Relaxed structures from a DFT study of atomic H adsorbed on fluorinated α-Al2O3(0001), with 5.1 terminal F and 5.1 bridging F per nm²

They can include metastable forms and reference structures, such as a clean host or a free molecule. Learned potentials proposed many of the starting structures, and made any amorphous part.

A slab (Al56F28HO70, net moment 1 μB), relaxed in r2SCAN+rVV10 with the first 42 atoms held:
155
Lattice="12.5758 0 0 -6.2879 10.891 0 0 0 28" pbc="T T F"
F 8.126 1.446 5.001
F 3.639 3.002 5.001
F -0.848 4.56 5
F 7.23 6.113 5.001
F 2.74 7.672 5
F -1.755 9.225 5
F 6.331 10.783 5
Al 0.031 0.167 6.603
Al 8.114 1.724 6.604
Al 3.624 3.28 6.603
Al -0.867 4.836 6.604
Al 7.217 6.391 6.604
Al 2.726 7.947 6.604
Al -1.766 9.503 6.603
F 8.436 0.029 7.319
F 3.944 1.585 7.319
F -0.547 3.14 7.318
F 7.538 4.697 7.318
F 3.046 6.253 7.318
F -1.444 7.808 7.318
F 6.639 9.364 7.318
O 11.106 0.622 7.385
O 1.325 1.072 7.357
O 6.614 2.178 7.385
O 9.409 2.628 7.357
O 2.123 3.734 7.385
O 4.918 4.184 7.357
O -2.368 5.29 7.385
O 0.427 5.74 7.357
O 5.716 6.846 7.385
O -4.065 7.295 7.357
O 1.225 8.402 7.385
O 4.02 8.852 7.357
O -3.267 9.957 7.385
O -0.472 10.407 7.357
Al 5.508 1.033 8.221
Al 1.017 2.589 8.221
Al 9.102 4.145 8.221
Al 4.61 5.701 8.221
Al 0.118 7.257 8.221
Al -4.372 8.813 8.221
Al 3.712 10.369 8.221
Al 2.663 0.47 8.542
Al 10.747 2.025 8.542
Al 6.256 3.581 8.543
Al 1.764 5.138 8.542
Al -2.727 6.693 8.543
Al 5.357 8.249 8.543
Al 0.867 9.805 8.543
O 4.288 0.111 9.466
O 6.814 0.526 9.487
O 9.61 0.9 9.468
O -0.202 1.666 9.467
O 2.322 2.082 9.487
O 5.119 2.456 9.467
O 7.882 3.222 9.468
O 10.406 3.638 9.488
O 0.628 4.012 9.466
O 3.391 4.778 9.468
O 5.915 5.193 9.488
O 8.712 5.567 9.467
O -1.101 6.333 9.467
O 1.424 6.749 9.488
O 4.22 7.123 9.468
O 6.984 7.889 9.468
O -3.068 8.305 9.486
O -0.27 8.679 9.466
O 2.493 9.445 9.468
O 5.017 9.861 9.488
O -4.762 10.235 9.467
Al 0.015 0.01 10.295
Al 8.099 1.565 10.296
Al 3.608 3.122 10.295
Al -0.883 4.678 10.294
Al 7.201 6.233 10.295
Al 2.708 7.789 10.297
Al -1.781 9.346 10.294
Al 5.377 1.03 10.82
Al 0.885 2.586 10.82
Al 8.969 4.142 10.821
Al 4.477 5.698 10.821
Al -0.014 7.254 10.821
Al -4.505 8.81 10.82
Al 3.577 10.365 10.822
O 11.153 0.515 11.629
O 1.103 0.93 11.65
O 6.662 2.071 11.629
O 9.187 2.486 11.65
O -0.628 3.252 11.647
O 2.172 3.626 11.627
O 4.696 4.042 11.65
O -2.321 5.184 11.63
O 0.203 5.599 11.65
O 5.763 6.738 11.629
O 8.288 7.153 11.649
O -1.528 7.918 11.645
O 1.275 8.292 11.627
O 3.798 8.708 11.65
O -3.219 9.85 11.628
O -0.695 10.267 11.644
O 8.354 0.138 11.654
O 3.865 1.695 11.651
O 7.458 4.807 11.652
O 2.966 6.362 11.655
O 6.56 9.475 11.651
Al 2.73 0.568 12.579
Al 10.813 2.127 12.578
Al 6.322 3.681 12.581
Al 1.829 5.237 12.583
Al -2.661 6.797 12.579
Al 5.423 8.349 12.58
Al 0.926 9.9 12.587
Al 12.459 0.006 12.889
Al 7.967 1.56 12.891
Al 3.478 3.117 12.888
Al -1.015 4.678 12.887
Al 7.069 6.23 12.89
Al 2.576 7.785 12.893
Al -1.908 9.34 12.888
O 6.859 0.422 13.737
O 2.371 1.975 13.735
O 10.457 3.534 13.733
O 5.962 5.089 13.736
O 1.47 6.645 13.744
O -3.021 8.202 13.733
O 5.064 9.757 13.734
F 9.535 1.015 13.803
O -0.422 1.521 13.762
F 5.044 2.569 13.801
O 7.664 3.078 13.762
F 0.561 4.117 13.774
O 3.17 4.631 13.763
F 8.636 5.681 13.804
O -1.32 6.193 13.767
F 4.145 7.236 13.804
O 6.764 7.745 13.761
F -0.336 8.792 13.763
O 2.275 9.302 13.762
F -4.838 10.349 13.803
O -2.218 10.856 13.761
Al 5.359 0.872 14.519
Al 0.87 2.431 14.509
Al 8.956 3.986 14.515
Al 4.461 5.541 14.516
Al -0.027 7.083 14.549
Al -4.52 8.653 14.515
Al 3.564 10.21 14.517
H 0.185 5.361 16.017
F 5.334 1.159 16.121
F 0.842 2.751 16.106
F 8.953 4.263 16.119
F 4.432 5.811 16.121
F -0.083 7.62 16.096
F -4.54 8.925 16.12
F 3.554 10.485 16.121

A slab (Al56F28HO70, net moment 1 μB), relaxed in r2SCAN+rVV10 with the first 42 atoms held:
155
Lattice="12.5758 0 0 -6.2879 10.891 0 0 0 28" pbc="T T F"
F 8.126 1.446 5.001
F 3.639 3.002 5.001
F -0.848 4.56 5
F 7.23 6.113 5.001
F 2.74 7.672 5
F -1.755 9.225 5
F 6.331 10.783 5
Al 0.031 0.167 6.603
Al 8.114 1.724 6.604
Al 3.624 3.28 6.603
Al -0.867 4.836 6.604
Al 7.217 6.391 6.604
Al 2.726 7.947 6.604
Al -1.766 9.503 6.603
F 8.436 0.029 7.319
F 3.944 1.585 7.319
F -0.547 3.14 7.318
F 7.538 4.697 7.318
F 3.046 6.253 7.318
F -1.444 7.808 7.318
F 6.639 9.364 7.318
O 11.106 0.622 7.385
O 1.325 1.072 7.357
O 6.614 2.178 7.385
O 9.409 2.628 7.357
O 2.123 3.734 7.385
O 4.918 4.184 7.357
O -2.368 5.29 7.385
O 0.427 5.74 7.357
O 5.716 6.846 7.385
O -4.065 7.295 7.357
O 1.225 8.402 7.385
O 4.02 8.852 7.357
O -3.267 9.957 7.385
O -0.472 10.407 7.357
Al 5.508 1.033 8.221
Al 1.017 2.589 8.221
Al 9.102 4.145 8.221
Al 4.61 5.701 8.221
Al 0.118 7.257 8.221
Al -4.372 8.813 8.221
Al 3.712 10.369 8.221
Al 2.662 0.469 8.545
Al 10.748 2.024 8.54
Al 6.254 3.58 8.543
Al 1.766 5.138 8.541
Al -2.726 6.696 8.54
Al 5.359 8.252 8.542
Al 0.864 9.804 8.545
O 4.288 0.11 9.471
O 6.812 0.524 9.488
O 9.611 0.901 9.469
O -0.206 1.671 9.461
O 2.324 2.086 9.482
O 5.12 2.455 9.471
O 7.883 3.217 9.469
O 10.405 3.636 9.488
O 0.628 4.014 9.466
O 3.392 4.778 9.468
O 5.916 5.194 9.486
O 8.714 5.564 9.463
O -1.101 6.333 9.468
O 1.425 6.75 9.488
O 4.221 7.124 9.467
O 6.983 7.89 9.463
O -3.065 8.303 9.487
O -0.273 8.678 9.471
O 2.493 9.445 9.47
O 5.017 9.864 9.488
O -4.761 10.234 9.467
Al 0.018 0.016 10.301
Al 8.098 1.559 10.292
Al 3.606 3.118 10.296
Al -0.883 4.678 10.29
Al 7.205 6.237 10.281
Al 2.712 7.79 10.296
Al -1.786 9.346 10.31
Al 5.362 1.024 10.83
Al 0.887 2.59 10.815
Al 8.97 4.138 10.811
Al 4.477 5.7 10.816
Al -0.013 7.257 10.819
Al -4.506 8.814 10.83
Al 3.587 10.36 10.823
O 11.155 0.511 11.633
O 1.096 0.951 11.624
O 6.662 2.067 11.634
O -0.628 3.254 11.65
O 2.171 3.634 11.627
O 4.697 4.042 11.646
O 7.455 4.796 11.643
O -2.319 5.174 11.627
O 0.206 5.599 11.65
O 5.761 6.74 11.628
O 8.286 7.147 11.636
O 1.274 8.293 11.631
O 6.558 9.474 11.647
O -3.213 9.841 11.632
O 8.358 0.137 11.652
O 3.854 1.69 11.663
O 9.187 2.488 11.66
O 2.969 6.365 11.652
O -1.523 7.914 11.659
O 3.802 8.707 11.657
O -0.695 10.262 11.656
Al 2.693 0.555 12.623
Al 10.824 2.114 12.569
Al 6.314 3.675 12.567
Al 1.836 5.24 12.578
Al -2.66 6.79 12.566
Al 5.449 8.357 12.602
Al 0.923 9.901 12.577
Al 12.488 0.004 12.904
Al 7.971 1.549 12.885
Al 3.476 3.118 12.886
Al -1 4.67 12.879
Al 7.061 6.233 12.861
Al 2.586 7.789 12.888
Al -1.949 9.33 12.918
O 6.867 0.418 13.738
O 2.376 2.006 13.75
O 5.98 5.077 13.73
F 8.651 5.659 13.729
O 1.473 6.647 13.736
O 5.07 9.758 13.741
F -4.815 10.474 13.711
F 9.534 1.014 13.808
O -0.431 1.532 13.757
F 5.053 2.573 13.8
O 7.662 3.061 13.782
O 10.467 3.528 13.751
F 0.556 4.127 13.804
O 3.182 4.641 13.758
O -1.322 6.17 13.765
F 4.145 7.234 13.817
O 6.78 7.717 13.784
O -3.025 8.156 13.76
F -0.351 8.786 13.813
O 2.271 9.3 13.766
O -2.21 10.857 13.775
Al 8.955 4.001 14.433
Al 5.365 0.877 14.51
Al 0.866 2.425 14.515
Al 4.479 5.543 14.503
Al -0.034 7.094 14.503
Al 3.567 10.209 14.508
Al -4.475 8.4 14.795
F 8.873 4.589 16.012
F 5.378 1.167 16.116
F 0.806 2.702 16.122
F 4.514 5.789 16.116
H 8.562 5.961 16.104
F 8.311 6.923 16.061
F -0.092 7.328 16.117
F 3.541 10.491 16.115

A slab (Al56F28HO70, net moment 1 μB), relaxed in r2SCAN+rVV10 with the first 42 atoms held:
155
Lattice="12.5758 0 0 -6.2879 10.891 0 0 0 28" pbc="T T F"
F 8.126 1.446 5.001
F 3.639 3.002 5.001
F -0.848 4.56 5
F 7.23 6.113 5.001
F 2.74 7.672 5
F -1.755 9.225 5
F 6.331 10.783 5
Al 0.031 0.167 6.603
Al 8.114 1.724 6.604
Al 3.624 3.28 6.603
Al -0.867 4.836 6.604
Al 7.217 6.391 6.604
Al 2.726 7.947 6.604
Al -1.766 9.503 6.603
F 8.436 0.029 7.319
F 3.944 1.585 7.319
F -0.547 3.14 7.318
F 7.538 4.697 7.318
F 3.046 6.253 7.318
F -1.444 7.808 7.318
F 6.639 9.364 7.318
O 11.106 0.622 7.385
O 1.325 1.072 7.357
O 6.614 2.178 7.385
O 9.409 2.628 7.357
O 2.123 3.734 7.385
O 4.918 4.184 7.357
O -2.368 5.29 7.385
O 0.427 5.74 7.357
O 5.716 6.846 7.385
O -4.065 7.295 7.357
O 1.225 8.402 7.385
O 4.02 8.852 7.357
O -3.267 9.957 7.385
O -0.472 10.407 7.357
Al 5.508 1.033 8.221
Al 1.017 2.589 8.221
Al 9.102 4.145 8.221
Al 4.61 5.701 8.221
Al 0.118 7.257 8.221
Al -4.372 8.813 8.221
Al 3.712 10.369 8.221
Al 2.663 0.47 8.542
Al 10.747 2.026 8.542
Al 6.255 3.581 8.543
Al 1.764 5.138 8.542
Al -2.727 6.693 8.543
Al 5.357 8.249 8.542
Al 0.866 9.805 8.543
O 4.289 0.11 9.468
O 6.813 0.526 9.487
O 9.61 0.9 9.467
O -0.202 1.666 9.467
O 2.322 2.082 9.487
O 5.119 2.455 9.467
O 7.882 3.222 9.467
O 10.407 3.637 9.487
O 0.628 4.012 9.467
O 3.391 4.778 9.468
O 5.915 5.194 9.487
O 8.712 5.567 9.467
O -1.101 6.334 9.468
O 1.424 6.749 9.488
O 4.22 7.123 9.467
O 6.984 7.889 9.467
O -3.067 8.305 9.488
O -0.271 8.679 9.467
O 2.492 9.445 9.468
O 5.016 9.861 9.487
O -4.762 10.235 9.466
Al 0.015 0.01 10.294
Al 8.099 1.566 10.295
Al 3.608 3.122 10.296
Al -0.883 4.677 10.295
Al 7.201 6.233 10.295
Al 2.709 7.789 10.295
Al -1.782 9.345 10.297
Al 5.375 1.03 10.821
Al 0.885 2.586 10.82
Al 8.969 4.142 10.82
Al 4.477 5.698 10.82
Al -0.014 7.254 10.821
Al -4.505 8.81 10.82
Al 3.579 10.366 10.82
O 11.153 0.515 11.628
O 1.102 0.93 11.647
O 6.662 2.071 11.628
O 9.187 2.486 11.648
O 2.171 3.627 11.629
O 4.695 4.041 11.649
O 7.457 4.807 11.65
O -2.32 5.182 11.627
O 0.204 5.597 11.649
O 5.763 6.739 11.628
O 8.288 7.153 11.649
O 1.272 8.294 11.629
O 3.796 8.709 11.648
O 6.558 9.475 11.647
O -3.219 9.849 11.629
O -0.695 10.264 11.649
O 8.356 0.139 11.651
O 3.864 1.695 11.652
O -0.626 3.251 11.65
O 2.966 6.363 11.651
O -1.526 7.918 11.653
Al 2.726 0.568 12.582
Al 10.813 2.126 12.578
Al 6.321 3.682 12.578
Al 1.83 5.237 12.58
Al -2.662 6.792 12.581
Al 5.422 8.351 12.577
Al 0.931 9.905 12.579
Al 12.46 0.006 12.889
Al 7.967 1.562 12.889
Al 3.476 3.117 12.89
Al -1.014 4.673 12.889
Al 7.07 6.232 12.89
Al 2.577 7.786 12.89
Al -1.916 9.34 12.892
O 6.858 0.421 13.733
O 2.367 1.978 13.734
O 10.453 3.532 13.732
O 5.961 5.09 13.732
O 1.469 6.645 13.734
O -3.024 8.198 13.739
O 5.061 9.758 13.731
F 9.533 1.014 13.803
O -0.423 1.522 13.76
F 5.042 2.569 13.803
O 7.661 3.078 13.761
F 0.552 4.125 13.802
O 3.172 4.634 13.762
F 8.641 5.676 13.793
O -1.321 6.188 13.761
F 4.144 7.237 13.804
O 6.763 7.751 13.758
F -0.348 8.792 13.804
O 2.271 9.302 13.761
F -4.836 10.349 13.789
O -2.219 10.857 13.762
Al 5.359 0.874 14.517
Al 0.867 2.429 14.518
Al 8.954 3.984 14.515
Al 4.463 5.542 14.517
Al -0.031 7.096 14.517
Al -4.523 8.649 14.527
Al 3.563 10.209 14.516
F 5.345 1.149 16.12
F 0.848 2.707 16.12
F 8.944 4.248 16.121
F 4.456 5.815 16.121
F -0.05 7.368 16.121
F -4.536 9.013 16.115
F 3.546 10.479 16.12
H 7.459 6.461 16.219
